Relaxed structures from a DFT study of one Sc atom on free-standing graphene with a divacancy whose 4 rim atoms each carry one H

They can include metastable forms and reference structures, such as a clean host or a free molecule. Learned potentials proposed many of the starting structures, and made any amorphous part.

A slab (C70H4Sc), relaxed in r2SCAN+rVV10:
75
Lattice="14.7285 0 0 -7.3642 12.7552 0 0 0 14" pbc="T T F"
H 6.034 12.727 5.351
H -6.672 11.807 5.782
C 5.431 12.334 6.166
H -0.317 1.11 6.258
C 7.974 10.866 6.327
C 6.716 10.208 6.45
C 5.473 10.919 6.407
C 11.631 0.346 6.542
C 11.671 1.765 6.73
C 4.267 10.243 6.731
C -5.537 10.26 6.738
C 3.054 12.401 6.748
C 6.726 8.822 6.783
C 3.047 10.971 6.79
C 9.195 0.355 6.886
C 9.203 1.771 6.904
C 10.439 2.473 6.87
C 12.905 2.474 6.933
C 5.508 8.135 6.937
C 7.965 8.132 6.879
C 4.278 8.846 6.923
C 9.197 8.848 6.886
C 1.829 10.276 6.948
C 6.735 0.356 7.025
C 7.973 2.478 7.011
C 7.974 3.894 7.05
C 10.433 3.888 6.992
C 9.202 4.598 7.033
C 9.201 6.016 7.039
C 7.97 6.724 7.004
C -4.306 8.147 7.008
C -3.083 8.863 7.013
C -3.09 10.282 6.994
C -0.629 10.279 7.034
C -4.324 11.001 6.959
C -1.862 10.989 7.027
C 0.598 10.987 6.983
C -1.861 12.404 7.041
C 0.601 12.402 6.962
C -0.556 1.806 7.06
C 6.745 1.771 7.07
C -1.844 3.884 7.107
C 6.745 4.602 7.111
C 11.656 4.598 7.064
C -3.075 6.019 7.093
C 6.742 6.018 7.068
C -1.853 6.735 7.128
C 5.516 6.726 7.079
C 10.424 6.728 7.051
C -1.855 8.154 7.079
C 0.602 8.156 7.129
C 3.055 8.153 7.072
C -0.628 8.863 7.081
C 1.828 8.86 7.055
C 4.269 0.354 7.152
C 5.515 2.479 7.182
C 5.52 3.902 7.188
C -0.618 4.615 7.235
C 4.298 4.618 7.242
C -0.624 6.028 7.207
C 4.292 6.031 7.185
C 0.606 6.743 7.219
C 3.063 6.744 7.193
C -4.322 12.402 7.189
C 4.294 1.779 7.262
C 0.647 2.53 7.349
C 3.072 3.922 7.324
C 1.849 4.636 7.35
C 1.839 6.048 7.272
C 3.072 2.506 7.359
C 0.624 3.937 7.35
C 1.854 1.82 7.455
C 1.813 0.362 7.575
Sc 7.068 12.35 7.743
H 1.585 0.058 8.649

A slab (C70H4Sc, net moment 1 μB), relaxed in r2SCAN+rVV10:
75
Lattice="14.7285 0 0 -7.3642 12.7552 0 0 0 14" pbc="T T F"
H 13.679 0.14 5.339
H -6.719 11.918 5.342
C 7.983 10.885 5.647
C 5.433 12.357 5.645
C 6.751 10.237 5.697
C 5.489 10.966 5.696
C 6.742 8.838 5.927
C 4.282 10.259 5.927
C 11.664 0.338 6.006
C 5.514 8.135 6.021
C 7.973 8.142 6.04
C 4.286 8.844 6.021
C -5.541 10.271 6.007
C 3.063 10.976 6.04
C 5.52 6.727 6.135
C 7.977 6.723 6.138
C 3.064 8.144 6.135
C 9.197 8.853 6.097
C 1.833 10.27 6.138
C 3.067 12.392 6.096
C 9.207 0.35 6.201
C 9.214 1.767 6.215
C 10.452 2.475 6.242
C 7.982 3.896 6.248
C 6.755 4.603 6.239
C 4.296 6.024 6.219
C 6.752 6.017 6.165
C 9.202 6.02 6.213
C 3.068 6.733 6.219
C 10.43 6.735 6.233
C -4.301 8.149 6.201
C 0.608 8.153 6.238
C -3.078 8.864 6.216
C -0.618 8.862 6.248
C 1.834 8.856 6.164
C -3.083 10.29 6.244
C 0.611 10.98 6.213
C 0.616 12.401 6.234
C 6.755 0.355 6.292
C 6.759 1.769 6.309
C 11.686 1.769 6.256
C 7.988 2.475 6.256
C 5.527 3.897 6.307
C 10.436 3.893 6.288
C 4.303 4.609 6.309
C 9.206 4.603 6.251
C 11.657 4.608 6.33
C -3.072 6.028 6.29
C 1.839 6.032 6.309
C -1.849 6.739 6.307
C 0.611 6.736 6.306
C -1.852 8.156 6.256
C -0.618 10.275 6.252
C -4.313 11.005 6.258
C -1.848 10.986 6.29
C -1.839 12.4 6.332
C 5.529 2.481 6.371
C 3.079 3.908 6.406
C 1.844 4.621 6.405
C -0.617 6.029 6.37
C 4.306 0.347 6.467
C 4.307 1.779 6.485
C 3.089 2.504 6.52
C -1.853 3.903 6.464
C 0.623 3.928 6.518
C -0.614 4.62 6.483
C 12.872 2.489 6.555
C -4.281 12.393 6.558
C 1.856 1.802 6.658
C 0.632 2.509 6.657
H 14.092 0.783 6.939
H -6.369 12.596 6.941
C 1.932 0.397 6.964
C -0.624 1.872 6.962
Sc 0.711 1.234 8.661

A slab (C70H4Sc), relaxed in r2SCAN+rVV10:
75
Lattice="14.7285 0 0 -7.3642 12.7552 0 0 0 14" pbc="T T F"
H 13.579 0.186 5.503
H -6.631 11.854 5.502
C 7.998 10.892 6.007
C 5.432 12.373 6.009
C 6.735 10.228 6.08
C 5.488 10.948 6.081
C 11.654 0.346 6.445
C 6.733 8.827 6.358
C 4.276 10.245 6.361
C -5.528 10.266 6.441
C 5.513 8.129 6.485
C 7.97 8.131 6.475
C 4.282 8.84 6.486
C 9.201 8.848 6.537
C 3.055 10.969 6.48
C 3.06 12.393 6.543
C 5.517 6.718 6.629
C 7.972 6.721 6.599
C 3.058 8.138 6.63
C 1.833 10.266 6.603
C 9.201 0.345 6.673
C 9.207 1.762 6.697
C 11.682 1.759 6.722
C 7.976 2.47 6.744
C 10.44 2.467 6.719
C 7.976 3.888 6.736
C 6.745 4.597 6.741
C 9.202 4.595 6.724
C 4.293 6.017 6.742
C 6.744 6.011 6.65
C 9.202 6.012 6.677
C 3.063 6.727 6.742
C 10.428 6.722 6.699
C -4.303 8.141 6.666
C -1.85 8.143 6.739
C 0.607 8.141 6.74
C 1.833 8.847 6.652
C -3.078 8.855 6.692
C -0.622 8.852 6.735
C -3.085 10.275 6.718
C -0.623 10.268 6.726
C -4.32 10.997 6.721
C 0.605 10.976 6.683
C 0.606 12.392 6.706
C 6.74 0.347 6.769
C 6.747 1.762 6.797
C 5.52 3.893 6.832
C 10.435 3.883 6.755
C 11.661 4.59 6.789
C -3.071 6.011 6.762
C -1.848 6.725 6.791
C 0.611 6.728 6.829
C -1.855 10.979 6.757
C -1.856 12.394 6.794
C 4.277 0.343 6.93
C 5.515 2.472 6.882
C -1.842 3.876 6.927
C 4.297 4.606 6.852
C -0.618 6.013 6.878
C 1.839 6.025 6.851
C 4.294 1.771 7
C 12.887 2.462 7.005
C 3.072 3.906 6.984
C -0.614 4.605 6.997
C 1.846 4.614 6.983
C -4.313 12.392 7.005
C 3.071 2.495 7.103
C 0.624 3.908 7.102
C 1.854 1.81 7.315
C 0.639 2.511 7.315
C 1.836 0.35 7.436
C -0.616 1.766 7.435
Sc 7.092 12.285 7.518
H 1.591 0.034 8.498
H -0.768 1.395 8.497

A slab (C70H4Sc), relaxed in r2SCAN+rVV10:
75
Lattice="14.7285 0 0 -7.3642 12.7552 0 0 0 14" pbc="T T F"
H 1.379 0.216 5.968
H -0.503 1.304 5.968
H 7.844 11.46 6.029
H 6.002 12.524 6.03
C 1.922 0.454 6.88
C -0.57 1.893 6.88
C 7.928 10.873 6.941
C 5.451 12.303 6.941
C 12.885 2.516 7.144
C -4.265 12.417 7.144
C 11.633 0.34 7.173
C 11.658 1.774 7.186
C 1.886 1.852 7.231
C 0.659 2.56 7.231
C -5.523 10.245 7.173
C -4.294 10.984 7.186
C 6.705 10.199 7.294
C 5.479 10.906 7.294
C 4.299 0.355 7.435
C 10.436 2.48 7.414
C -1.844 3.901 7.435
C -3.072 10.279 7.415
C 9.21 1.774 7.531
C 10.434 3.894 7.527
C 11.657 4.607 7.543
C -3.07 8.864 7.532
C 9.207 8.859 7.463
C -1.846 10.984 7.527
C -1.841 12.4 7.543
C 3.067 12.403 7.463
C 6.75 0.355 7.624
C 9.205 0.358 7.555
C 4.305 1.782 7.569
C 3.088 2.513 7.569
C 7.982 2.481 7.645
C 0.631 3.931 7.569
C -0.611 4.62 7.569
C 9.208 4.604 7.648
C -3.068 6.024 7.624
C 10.432 6.734 7.63
C 7.975 8.139 7.606
C -4.294 8.152 7.556
C -1.844 8.154 7.646
C 6.733 8.827 7.618
C 4.277 10.245 7.619
C -0.618 10.277 7.648
C 3.059 10.977 7.607
C 0.615 12.403 7.63
C 6.756 1.771 7.663
C 5.525 2.48 7.701
C 7.981 3.897 7.699
C -0.616 6.026 7.702
C 9.209 6.021 7.675
C -1.845 6.737 7.664
C 7.981 6.732 7.725
C -0.617 8.861 7.699
C 1.839 10.278 7.725
C 0.608 10.987 7.675
C 3.077 3.911 7.771
C 5.527 3.898 7.81
C 1.847 4.621 7.771
C 6.754 4.605 7.802
C 6.753 6.02 7.826
C 0.611 6.737 7.81
C 5.515 8.136 7.812
C 0.609 8.153 7.802
C 4.287 8.845 7.812
C 1.836 8.859 7.826
C 4.303 4.609 7.871
C 1.838 6.032 7.872
C 4.297 6.022 7.933
C 3.066 6.733 7.933
C 5.524 6.724 7.892
C 3.059 8.147 7.892
Sc 0.021 0.037 8.032
